Relaxed structures: R-3m Ca2PI(10-14) on P63cm GdInO3(10-10)

4 cells of Ca2PI(10-14) on 2 of GdInO3(10-10), with [04-4-1] along [0001]; the film is strained by +3.3% and −1.3% in the plane and −0.3% along its normal. The learned potential PET-MAD placed the film on the substrate, for up to three pairs of terminations. DFT then relaxed up to 6 Å on each side of the interface, with the rest of the substrate held and the rest of the film rigid, and the same atoms of each slab alone.

The interface (Ca48Gd48I24In48O144P24), relaxed in r2SCAN+rVV10:
336
Lattice="0 12.2973 0 -12.6468 0 0 0 0 51.2" pbc="T T F"
O -7.389 4.834 6.617
O -1.066 4.834 6.617
O -11.58 10.982 6.617
O -5.256 10.982 6.617
O -9.694 3.292 6.685
O -3.37 3.292 6.685
O -9.274 9.444 6.683
O -2.951 9.444 6.683
In -7.645 2.816 6.839
In -1.322 2.816 6.839
In -11.323 8.965 6.839
In -5 8.965 6.839
O -7.667 0.798 6.875
O -1.344 0.798 6.875
Gd -9.488 5.589 6.927
Gd -3.164 5.589 6.927
O -11.299 6.947 6.872
O -4.975 6.947 6.872
Gd -9.481 11.741 6.927
Gd -3.158 11.741 6.927
O -10.626 0.693 8.357
O -4.303 0.693 8.357
O -8.343 6.84 8.354
O -2.02 6.84 8.354
In -10.61 2.797 8.474
In -4.287 2.797 8.474
O -6.349 3.138 8.537
O -0.026 3.138 8.537
Gd -6.327 5.708 8.459
Gd -0.004 5.708 8.459
In -8.359 8.945 8.472
In -2.036 8.945 8.472
O -12.62 9.289 8.537
O -6.296 9.289 8.537
Gd -12.644 11.856 8.46
Gd -6.321 11.856 8.46
O -10.489 4.936 8.736
O -4.165 4.936 8.736
O -8.481 11.084 8.735
O -2.158 11.084 8.735
O -7.2 0.756 10.334
O -0.876 0.756 10.334
O -9.509 2.443 10.29
O -3.185 2.443 10.29
In -7.403 2.835 10.34
In -1.08 2.835 10.34
O -7.548 4.943 10.31
O -1.225 4.943 10.31
O -11.769 6.904 10.333
O -5.446 6.904 10.333
O -9.459 8.591 10.289
O -3.136 8.591 10.289
In -11.566 8.984 10.339
In -5.243 8.984 10.339
O -11.42 11.092 10.311
O -5.097 11.092 10.311
Gd -9.482 0.028 10.36
Gd -3.159 0.028 10.36
Gd -9.487 6.177 10.361
Gd -3.164 6.177 10.361
O -10.451 4.933 11.969
O -4.127 4.933 11.969
O -8.52 11.082 11.969
O -2.196 11.082 11.969
In -10.54 2.837 12.123
In -4.216 2.837 12.123
O -6.323 3.176 12.122
O 0 3.176 12.122
Gd -6.323 5.714 12.122
Gd 0 5.714 12.122
In -8.431 8.985 12.123
In -2.107 8.985 12.123
O -6.323 9.324 12.122
O 0 9.324 12.122
Gd -6.323 11.863 12.122
Gd 0 11.863 12.122
O -10.631 0.761 12.281
O -4.307 0.761 12.281
O -8.339 6.91 12.281
O -2.016 6.91 12.281
O -7.469 0.761 13.788
O -1.146 0.761 13.788
O -11.501 6.91 13.788
O -5.178 6.91 13.788
In -7.378 2.837 13.946
In -1.054 2.837 13.946
O -9.485 3.176 13.947
O -3.162 3.176 13.947
Gd -9.485 5.714 13.947
Gd -3.162 5.714 13.947
In -11.592 8.985 13.946
In -5.269 8.985 13.946
O -9.485 9.324 13.947
O -3.162 9.324 13.947
Gd -9.485 11.863 13.947
Gd -3.162 11.863 13.947
O -7.289 4.933 14.1
O -0.966 4.933 14.1
O -11.681 11.082 14.1
O -5.358 11.082 14.1
Gd -6.323 0.023 15.772
Gd 0 0.023 15.772
O -10.355 0.761 15.772
O -4.032 0.761 15.772
O -6.323 2.46 15.772
O 0 2.46 15.772
In -10.538 2.837 15.772
In -4.215 2.837 15.772
O -10.716 4.933 15.772
O -4.392 4.933 15.772
Gd -6.323 6.172 15.772
Gd 0 6.172 15.772
O -8.615 6.91 15.772
O -2.291 6.91 15.772
O -6.323 8.609 15.772
O 0 8.609 15.772
In -8.432 8.985 15.772
In -2.109 8.985 15.772
O -8.255 11.082 15.772
O -1.931 11.082 15.772
O -7.289 4.933 17.445
O -0.966 4.933 17.445
O -11.681 11.082 17.445
O -5.358 11.082 17.445
In -7.378 2.837 17.599
In -1.054 2.837 17.599
O -9.485 3.176 17.598
O -3.162 3.176 17.598
Gd -9.485 5.714 17.598
Gd -3.162 5.714 17.598
In -11.592 8.985 17.599
In -5.269 8.985 17.599
O -9.485 9.324 17.598
O -3.162 9.324 17.598
Gd -9.485 11.863 17.598
Gd -3.162 11.863 17.598
O -7.469 0.761 17.757
O -1.146 0.761 17.757
O -11.501 6.91 17.757
O -5.178 6.91 17.757
O -10.631 0.761 19.264
O -4.307 0.761 19.264
O -8.339 6.91 19.264
O -2.016 6.91 19.264
In -10.54 2.837 19.422
In -4.216 2.837 19.422
O -6.323 3.176 19.423
O 0 3.176 19.423
Gd -6.323 5.714 19.423
Gd 0 5.714 19.423
In -8.431 8.985 19.422
In -2.107 8.985 19.422
O -6.323 9.324 19.423
O 0 9.324 19.423
Gd -6.323 11.863 19.423
Gd 0 11.863 19.423
O -10.451 4.933 19.576
O -4.127 4.933 19.576
O -8.52 11.082 19.576
O -2.196 11.082 19.576
Gd -9.485 0.023 21.249
Gd -3.162 0.023 21.249
O -7.194 0.761 21.249
O -0.87 0.761 21.249
O -9.485 2.46 21.249
O -3.162 2.46 21.249
In -7.376 2.837 21.249
In -1.053 2.837 21.249
O -7.554 4.933 21.249
O -1.23 4.933 21.249
Gd -9.485 6.172 21.249
Gd -3.162 6.172 21.249
O -11.777 6.91 21.249
O -5.453 6.91 21.249
O -9.485 8.609 21.249
O -3.162 8.609 21.249
In -11.594 8.985 21.249
In -5.271 8.985 21.249
O -11.416 11.082 21.249
O -5.093 11.082 21.249
O -10.473 4.911 22.89
O -4.122 4.935 22.921
O -8.524 11.073 22.92
O -2.181 11.071 22.899
Gd -6.317 5.7 23.016
Gd -0.007 5.704 23.045
Gd -12.64 11.848 23.025
Gd -6.331 11.856 23.039
In -10.555 2.828 23.068
In -4.215 2.84 23.101
O -6.323 3.177 23.078
O -0.036 3.175 23.11
In -8.424 8.981 23.091
In -2.103 8.988 23.078
O -12.625 9.327 23.099
O -6.313 9.33 23.088
O -10.645 0.766 23.232
O -4.3 0.763 23.219
O -8.335 6.907 23.215
O -2.012 6.924 23.236
O -7.484 0.809 24.678
O -1.151 0.786 24.704
O -11.471 6.932 24.694
O -5.191 6.968 24.679
O -9.448 3.176 24.872
O -3.206 3.233 24.947
Gd -9.478 5.681 24.886
Gd -3.187 5.734 24.939
O -9.471 9.338 24.921
O -3.171 9.363 24.91
Gd -9.45 11.858 24.941
Gd -3.181 11.857 24.897
In -7.319 2.863 24.977
In -1.11 2.869 24.961
O -7.259 4.949 24.998
O -0.991 4.954 25.047
In -11.565 9.001 24.953
In -5.311 9.032 24.984
O -11.681 11.101 25.031
O -5.369 11.102 25.022
Gd -0.002 0.091 26.493
Gd -6.329 6.272 26.485
Gd -0.026 6.271 26.547
Gd -6.303 0.147 26.552
O -4.078 0.765 26.559
In -10.595 2.829 26.616
O -8.579 6.809 26.639
O -10.404 0.753 26.725
O -10.736 4.911 26.685
O -2.252 6.97 26.672
In -2.005 9.045 26.656
O -8.209 11.149 26.709
O -6.325 2.517 26.835
O -0.051 2.455 26.785
O -4.416 5.107 26.791
O -6.345 8.614 26.817
O -12.573 8.653 26.812
In -8.548 8.98 26.821
O -1.92 11.142 26.8
In -4.177 2.928 26.855
Ca -3.303 0.004 28.517
Ca -9.74 6.081 28.489
Ca -3.023 5.799 28.691
Ca -9.129 11.87 28.718
Ca -0.391 3.141 28.988
P -3.167 2.867 29.139
Ca -6.421 9.293 29.064
P -9.41 8.988 29.159
I -9.423 2.911 29.32
P -0.02 5.912 29.264
Ca -12.263 8.747 29.297
I -3.218 9.042 29.342
P -6.153 12.048 29.297
Ca -6.145 2.582 29.384
I -6.472 5.945 29.531
I -12.621 12.121 29.529
Ca -3.386 3.11 32.003
Ca -0.247 6.122 32.036
Ca -9.635 9.248 32.016
Ca -6.535 12.265 32.066
P -6.232 2.81 32.244
P -3.092 5.907 32.208
P -12.499 8.955 32.211
P -9.373 12.046 32.214
I -12.589 2.822 32.255
I -9.421 5.891 32.288
I -6.217 8.97 32.298
I -3.046 12.053 32.274
Ca -9.097 2.564 32.56
Ca -5.922 5.648 32.586
Ca -2.728 8.721 32.553
Ca -12.214 11.784 32.586
Ca -6.356 2.95 35.103
Ca -3.195 6.024 35.103
Ca -0.033 9.099 35.103
Ca -9.518 12.173 35.103
P -9.24 2.707 35.344
I -2.914 2.708 35.345
I -12.399 5.782 35.345
P -6.078 5.781 35.344
I -9.237 8.856 35.345
P -2.916 8.856 35.344
P -12.402 11.93 35.344
I -6.076 11.931 35.345
Ca -12.122 2.468 35.585
Ca -8.96 5.542 35.585
Ca -5.798 8.617 35.585
Ca -2.636 11.691 35.585
Ca -9.41 2.845 38.178
Ca -6.248 5.919 38.178
Ca -3.087 8.993 38.178
Ca -12.572 12.068 38.178
P -12.293 2.602 38.42
I -5.967 2.602 38.421
P -9.132 5.676 38.42
I -2.806 5.677 38.421
I -12.291 8.751 38.421
P -5.97 8.75 38.42
I -9.129 11.825 38.421
P -2.808 11.825 38.42
Ca -2.528 2.363 38.661
Ca -12.013 5.437 38.661
Ca -8.852 8.511 38.661
Ca -5.69 11.586 38.661
Ca -12.453 2.736 41.275
Ca -9.291 5.81 41.275
Ca -6.129 8.885 41.275
Ca -2.968 11.959 41.275
I -9.018 2.508 41.44
I -5.856 5.582 41.44
I -2.694 8.656 41.44
I -12.179 11.731 41.44
P -2.682 2.493 41.476
P -12.167 5.567 41.476
P -9.005 8.642 41.476
P -5.844 11.716 41.476
Ca -5.561 2.261 41.703
Ca -2.4 5.335 41.703
Ca -11.885 8.409 41.703
Ca -8.723 11.484 41.703
Ca -2.87 2.657 44.295
Ca -12.355 5.731 44.295
Ca -9.193 8.805 44.295
Ca -6.032 11.88 44.295
P -5.755 2.432 44.521
P -2.593 5.507 44.521
P -12.078 8.581 44.521
P -8.917 11.655 44.521
Ca -8.543 2.123 44.594
I -12.035 2.389 44.644
Ca -5.381 5.197 44.594
I -8.873 5.463 44.644
Ca -2.219 8.271 44.594
I -5.712 8.537 44.644
Ca -11.704 11.346 44.594
I -2.55 11.611 44.644
